Relaxed surfaces of Cu12Sb3AsS16 (Amm2)

Miller indices refer to the conventional cell with roughly a = 15.3 Å, b = 7.6 Å, c = 10.7 Å. A slab's termination, or an adsorbate's site, needn't be the most stable one. Unless it was free, the lattice is the bulk crystal's, which may come from another functional.

A (100) slab (1 As, 12 Cu, 16 S and 3 Sb atoms), relaxed in r2SCAN with the first 12 atoms held:
32
Lattice="6.5397 0 0 -2.1774 6.1665 0 0 0 27.546" pbc="T T F"
S -0.015 2.423 12.727
Cu 2.193 3.075 12.67
S 2.072 5.374 12.727
Sb -2.175 6.165 12.749
S 3.313 2.283 14.525
Cu 3.277 0.005 14.632
Cu 5.448 3.075 14.632
S -1.031 5.356 14.732
Cu 6.537 0.002 16.538
S -0.118 2.289 16.538
Sb 2.181 3.083 16.538
S 2.164 5.515 16.538
S -0.977 5.317 6.921
S 3.304 2.289 7.273
Cu 2.964 0.129 7.698
Cu 5.227 3.329 7.698
Cu -2.02 6.055 8.73
S 0.048 2.196 8.996
As 2.204 3.067 9.011
S 2.308 5.39 8.996
S -1.032 5.356 10.745
Cu -1.067 3.06 10.797
Cu 1.122 6.154 10.797
S 3.305 2.288 10.86
S -1.06 5.376 18.344
S 3.374 2.24 18.519
Cu -1.054 3.085 18.516
Cu 1.103 6.133 18.516
Cu 1.889 3.29 19.845
S -0.035 2.313 20.375
S 2.17 5.429 20.375
Sb -2.002 6.043 20.558

A (100) slab (1 As, 12 Cu, 16 S and 3 Sb atoms), relaxed in r2SCAN with the first 16 atoms held:
32
Lattice="6.5397 0 0 -2.1774 6.1665 0 0 0 27.5909" pbc="T T F"
Sb -2.175 6.165 10.929
S -0.015 2.423 10.951
Cu 2.193 3.075 11.008
S 2.072 5.374 10.951
Cu 3.286 0.005 12.869
S 3.303 2.289 12.859
Cu 5.451 3.066 12.869
S -1.022 5.35 12.897
Cu 6.538 0.001 14.698
S 0.036 2.301 14.698
As 2.199 3.071 14.698
S 2.204 5.366 14.698
Cu 3.286 0.005 16.527
S 3.303 2.289 16.538
Cu 5.451 3.066 16.527
S -1.022 5.35 16.499
Sb 2.362 2.955 6.959
S -0.01 2.348 7.117
S 2.145 5.394 7.117
Cu 6.244 0.209 7.631
Cu 3.307 0.005 8.977
Cu 5.458 3.046 8.977
S -0.984 5.322 8.953
S 3.297 2.294 9.182
S 0.069 2.43 18.404
S 2.094 5.293 18.404
Cu 2.308 2.994 18.544
Sb -2.163 6.156 18.499
Cu 3.016 0.226 19.845
Cu 5.153 3.247 19.845
S 3.3 2.292 20.399
S -1.031 5.356 20.447

A (011) slab (2 As, 24 Cu, 32 S and 6 Sb atoms), relaxed in r2SCAN with the first 32 atoms held:
64
Lattice="6.5397 0 0 0 15.1169 0 0 0 24.3466" pbc="T T F"
Cu 0.003 0 10.221
Cu 3.263 1.906 10.218
Sb 6.537 3.789 10.225
Cu 3.253 5.729 10.218
Cu 0.002 7.558 10.222
Cu 3.253 9.387 10.218
Sb 6.537 11.328 10.225
Cu 3.263 13.211 10.218
S 2.198 0 10.875
S 5.394 1.806 11.034
S 2.29 3.811 11.016
S 5.385 5.757 11.04
S 2.158 7.558 11.023
S 5.385 9.359 11.04
S 2.29 11.306 11.016
S 5.394 13.311 11.034
Sb 2.181 0 13.307
Cu 5.454 1.906 13.315
Cu 2.169 3.868 13.315
Cu 5.451 5.729 13.324
As 2.163 7.558 13.319
Cu 5.451 9.387 13.324
Cu 2.169 11.249 13.315
Cu 5.454 13.211 13.315
S 4.378 3.811 13.966
S 4.378 11.306 13.966
S 4.48 0 14.1
S 1.05 2.013 14.107
S 1.059 5.719 14.1
S 4.326 7.558 14.088
S 1.059 9.398 14.1
S 1.05 13.104 14.107
Sb 4.355 0 6.751
As 4.351 7.558 6.921
Cu 1.106 1.874 7.669
S 0.051 3.812 7.698
Cu 4.371 3.853 7.673
Cu 1.108 5.756 7.676
Cu 1.108 9.361 7.676
S 0.051 11.305 7.698
Cu 4.371 11.264 7.673
Cu 1.106 13.243 7.669
S 6.534 0 7.897
S 3.289 1.924 7.897
S 3.286 5.769 7.919
S 6.42 7.558 7.922
S 3.286 9.348 7.919
S 3.289 13.193 7.897
Cu 1.062 1.851 16.446
Sb 4.356 3.791 16.42
Cu 1.05 5.745 16.436
Cu 4.405 7.558 16.433
Cu 1.05 9.372 16.436
Sb 4.356 11.326 16.42
Cu 1.062 13.266 16.446
Cu 4.456 0 16.457
S 0.032 0 17.04
S 0.101 3.799 17.143
S 6.506 7.558 17.056
S 0.101 11.318 17.143
S 3.239 1.817 17.168
S 3.216 5.74 17.192
S 3.216 9.377 17.192
S 3.239 13.299 17.168

A (201) slab (4 As, 48 Cu, 64 S and 12 Sb atoms), relaxed in r2SCAN with the first 64 atoms held:
128
Lattice="7.5535 0 0 0 26.1643 0 0 0 24.4567" pbc="T T F"
S 1.801 1.157 10.248
S 5.752 1.157 10.248
S 1.807 20.757 10.225
S 5.746 20.757 10.225
S 3.777 23.87 10.225
S 3.777 4.255 10.267
S 1.807 7.712 10.277
S 5.746 7.712 10.277
S 1.9 14.143 10.316
S 5.654 14.143 10.316
S 3.777 17.326 10.27
S 0 17.381 10.278
S 0 4.389 10.426
S 0 10.887 10.414
S 3.777 10.897 10.359
S 0 23.975 10.404
Cu 1.874 16.309 11.023
Cu 5.679 16.309 11.023
Cu 0 19.56 11.003
Cu 0 0.003 11.065
Sb 3.777 0 11.067
Cu 1.88 3.278 11.082
Cu 5.674 3.278 11.082
Sb 3.777 6.544 11.076
Cu 0 6.581 11.147
Cu 1.902 9.838 11.122
Cu 5.651 9.838 11.122
Cu 0 13.084 11.066
As 3.777 13.064 11.08
Sb 3.777 19.615 11.061
Cu 1.897 22.882 11.055
Cu 5.657 22.882 11.055
S 1.97 16.4 13.31
S 5.584 16.4 13.31
S 0 19.513 13.309
S 1.976 22.964 13.332
S 5.578 22.964 13.332
S 1.97 3.354 13.362
S 5.584 3.354 13.362
S 0 6.54 13.444
S 1.877 9.785 13.401
S 5.677 9.785 13.401
S 0 12.968 13.354
S 3.777 13.023 13.363
S 0 26.062 13.352
S 3.777 0.032 13.511
S 3.777 6.529 13.499
S 3.777 19.618 13.488
Cu 1.902 11.952 14.108
Cu 5.651 11.952 14.108
Cu 3.777 15.203 14.087
Sb 0 15.258 14.145
Cu 1.88 18.524 14.139
Cu 5.674 18.524 14.139
Cu 3.777 21.81 14.149
Sb 0 2.187 14.161
Cu 3.777 2.223 14.232
Cu 1.874 5.481 14.207
Cu 5.679 5.481 14.207
As 0 8.707 14.164
Cu 3.777 8.726 14.15
Sb 0 21.807 14.152
Cu 1.897 25.085 14.167
Cu 5.657 25.085 14.167
S 0 2.11 7.222
S 1.965 5.518 7.208
S 5.589 5.518 7.208
S 0 8.658 7.211
S 1.962 12.073 7.227
S 5.592 12.073 7.227
S 0 21.691 7.188
S 1.966 25.098 7.192
S 5.587 25.098 7.192
S 3.777 2.17 7.318
S 3.777 15.242 7.293
S 0 15.279 7.34
S 1.832 18.453 7.262
S 5.721 18.453 7.262
S 3.777 21.703 7.307
S 3.777 8.762 7.389
Cu 1.936 1.12 7.909
Cu 5.617 1.12 7.909
Cu 3.777 4.283 7.913
Cu 1.932 7.697 7.94
Cu 5.622 7.697 7.94
Cu 3.777 17.343 7.924
Cu 1.915 20.668 7.895
Cu 5.638 20.668 7.895
Cu 3.777 23.827 7.872
Sb 0 23.97 7.941
Sb 0 4.392 7.965
Sb 0 10.933 7.965
Cu 3.777 10.873 7.995
Cu 1.939 14.246 7.975
Cu 5.615 14.246 7.975
As 0 17.412 7.994
S 1.892 11.97 16.435
S 5.662 11.97 16.435
S 3.777 15.27 16.411
S 3.777 2.307 16.528
S 1.95 5.402 16.519
S 5.604 5.402 16.519
S 0 8.633 16.496
S 3.777 8.746 16.487
S 1.888 18.54 16.453
S 5.666 18.54 16.453
S 3.777 21.845 16.469
S 1.896 25.114 16.484
S 5.657 25.114 16.484
Cu 0 10.843 16.637
Cu 1.948 1.126 16.731
Cu 5.606 1.126 16.731
S 0 2.154 16.68
Cu 0 4.366 16.742
Cu 1.932 7.58 16.66
Cu 5.621 7.58 16.66
Cu 1.92 14.144 16.689
Cu 5.634 14.144 16.689
S 0 15.221 16.691
Cu 0 17.423 16.699
Cu 1.917 20.714 16.718
Cu 5.637 20.714 16.718
S 0 21.795 16.711
Cu 0 24.001 16.716
As 3.777 4.38 17.512
Sb 3.777 10.917 17.626
Sb 3.777 17.43 17.594
Sb 3.777 24.008 17.641
